Relaxed structures: Pmmn CuTe(001) on P42/mnm TaO2(100)

7 cells of CuTe(001) on 6 of TaO2(100), with [120] along [001]; the film is strained by −0.2% and −4.7% in the plane and +2.6% along its normal. The learned potential PET-MAD placed the film on the substrate, for up to three pairs of terminations. DFT then relaxed up to 6 Å on each side of the interface, with the rest of the substrate held and the rest of the film rigid, and the same atoms of each slab alone.

The interface (28 Cu, 60 O, 30 Ta and 28 Te atoms), relaxed in r2SCAN+rVV10:
146
Lattice="8.5602 0 0 0 9.896 0 0 0 40.32" pbc="T T F"
O 1.43 0.385 7.078
O 4.284 0.385 7.078
O 7.137 0.385 7.078
O 1.43 5.333 7.078
O 4.284 5.333 7.078
O 7.137 5.333 7.078
Ta 0.005 4.895 8.314
Ta 2.858 4.895 8.314
Ta 5.712 4.895 8.314
Ta 0.005 9.843 8.314
Ta 2.858 9.843 8.314
Ta 5.712 9.843 8.314
O 1.429 3.616 9.007
O 4.283 3.616 9.007
O 7.136 3.616 9.007
O 1.429 8.564 9.007
O 4.283 8.564 9.007
O 7.136 8.564 9.007
O 2.849 1.283 9.665
O 5.702 1.283 9.665
O 8.556 1.283 9.665
O 2.849 6.231 9.665
O 5.702 6.231 9.665
O 8.556 6.231 9.665
Ta 1.426 2.454 10.691
Ta 4.279 2.454 10.691
Ta 7.133 2.454 10.691
Ta 1.426 7.402 10.691
Ta 4.279 7.402 10.691
Ta 7.133 7.402 10.691
O 2.849 3.616 11.66
O 5.703 3.616 11.66
O 8.556 3.616 11.66
O 2.849 8.564 11.66
O 5.703 8.564 11.66
O 8.556 8.564 11.66
O 1.424 1.103 12.112
O 4.277 1.103 12.112
O 7.131 1.103 12.112
O 1.424 6.051 12.112
O 4.277 6.051 12.112
O 7.131 6.051 12.112
Ta 0 0 13.157
Ta 2.853 0 13.157
Ta 5.707 0 13.157
Ta 0 4.948 13.157
Ta 2.853 4.948 13.157
Ta 5.707 4.948 13.157
O 1.431 3.859 14.165
O 4.298 3.852 14.184
O 7.113 3.872 14.178
O 1.444 8.821 14.178
O 4.259 8.801 14.186
O 7.128 8.807 14.167
O 5.721 1.317 14.648
O 8.505 1.332 14.639
O 0.049 6.279 14.642
O 2.844 1.467 14.709
O 2.836 6.267 14.65
O 5.712 6.415 14.713
Ta 1.237 2.494 15.569
Ta 4.44 2.47 15.612
Ta 4.116 7.42 15.615
Ta 7.321 7.445 15.574
Ta 7.11 2.516 15.688
Ta 1.445 7.466 15.691
O 2.856 3.533 16.501
O 5.7 8.483 16.505
O 5.689 3.683 16.728
O 8.539 3.71 16.681
O 2.869 8.634 16.735
O 0.021 8.662 16.68
O 1.441 1.393 17.218
O 7.119 6.348 17.233
O 4.332 1.205 17.25
O 7.102 1.223 17.34
O 1.453 6.171 17.342
O 4.222 6.155 17.252
Ta 2.834 4.773 17.921
Ta 5.717 9.723 17.926
Ta 0.123 0.098 18.097
Ta 2.752 0.122 18.085
Ta 8.432 5.039 18.096
Ta 5.805 5.064 18.072
O 1.42 4.186 18.992
O 4.245 4.284 19.033
O 7.138 9.133 18.986
O 4.312 9.236 19.048
O 1.435 0.12 19.505
O 7.115 5.01 19.5
Te 3.827 1.613 22.135
Te 0.152 3.031 22.147
Te 1.383 5.854 22.145
Te 7.496 0.198 22.176
Te 5.055 4.439 22.197
Te 6.261 7.275 22.152
Te 2.624 8.675 22.185
Cu 5.651 0.897 23.832
Cu 1.987 2.312 23.814
Cu 6.895 3.739 23.845
Cu 3.211 5.145 23.842
Cu 8.107 6.561 23.818
Cu 0.776 9.386 23.835
Cu 4.448 7.978 23.853
Cu 3.222 0.206 24.429
Cu 8.103 1.61 24.409
Cu 4.432 3.015 24.42
Cu 0.77 4.436 24.415
Cu 5.667 5.862 24.428
Cu 1.997 7.266 24.417
Cu 6.879 8.672 24.428
Te 1.377 0.91 26.084
Te 6.273 2.317 26.087
Te 2.6 3.73 26.085
Te 7.502 5.148 26.09
Te 3.825 6.558 26.098
Te 0.162 7.971 26.084
Te 5.052 9.391 26.103
Te 7.497 0.197 29.389
Te 3.828 1.61 29.389
Te 0.159 3.024 29.389
Te 5.051 4.438 29.389
Te 1.382 5.851 29.389
Te 6.274 7.265 29.389
Te 2.605 8.679 29.389
Cu 5.669 0.916 31.057
Cu 2.001 2.329 31.057
Cu 6.892 3.743 31.057
Cu 3.224 5.157 31.057
Cu 8.115 6.571 31.057
Cu 4.446 7.984 31.057
Cu 0.778 9.398 31.057
Cu 3.22 0.205 31.654
Cu 8.111 1.619 31.654
Cu 4.442 3.033 31.654
Cu 0.774 4.446 31.654
Cu 5.665 5.86 31.654
Cu 1.997 7.274 31.654
Cu 6.888 8.687 31.654
Te 1.377 0.9 33.33
Te 6.268 2.314 33.33
Te 2.6 3.728 33.33
Te 7.491 5.141 33.33
Te 3.823 6.555 33.33
Te 0.154 7.969 33.33
Te 5.046 9.382 33.33

The strained slab of Pmmn CuTe(001) alone (28 Cu and 28 Te atoms), relaxed in r2SCAN+rVV10:
56
Lattice="8.5602 0 0 0 9.896 0 0 0 25.6" pbc="T T F"
Te 7.495 0.193 7.246
Te 3.827 1.607 7.247
Te 0.161 3.021 7.248
Te 5.054 4.434 7.247
Te 1.385 5.848 7.247
Te 6.275 7.262 7.245
Te 2.603 8.676 7.246
Cu 5.661 0.898 8.92
Cu 1.992 2.312 8.922
Cu 6.891 3.737 8.921
Cu 3.225 5.152 8.92
Cu 8.109 6.554 8.918
Cu 4.441 7.972 8.917
Cu 0.77 9.385 8.921
Cu 3.215 0.191 9.507
Cu 8.105 1.607 9.504
Cu 4.44 3.022 9.502
Cu 0.776 4.439 9.505
Cu 5.667 5.856 9.507
Cu 1.994 7.265 9.507
Cu 6.884 8.673 9.505
Te 1.379 0.9 11.172
Te 6.272 2.314 11.169
Te 2.607 3.728 11.169
Te 7.499 5.141 11.172
Te 3.829 6.555 11.172
Te 0.158 7.968 11.171
Te 5.05 9.382 11.171
Te 7.496 0.194 14.387
Te 3.827 1.607 14.387
Te 0.158 3.021 14.387
Te 5.05 4.435 14.387
Te 1.381 5.848 14.387
Te 6.273 7.262 14.387
Te 2.604 8.676 14.387
Cu 5.668 0.913 16.054
Cu 2 2.326 16.054
Cu 6.891 3.74 16.054
Cu 3.223 5.154 16.054
Cu 8.114 6.568 16.054
Cu 4.445 7.981 16.054
Cu 0.777 9.395 16.054
Cu 3.218 0.202 16.652
Cu 8.11 1.616 16.652
Cu 4.441 3.03 16.652
Cu 0.773 4.443 16.652
Cu 5.664 5.857 16.652
Cu 1.996 7.271 16.652
Cu 6.887 8.684 16.652
Te 1.376 0.897 18.327
Te 6.267 2.311 18.327
Te 2.599 3.725 18.327
Te 7.49 5.138 18.327
Te 3.821 6.552 18.327
Te 0.153 7.966 18.327
Te 5.044 9.379 18.327
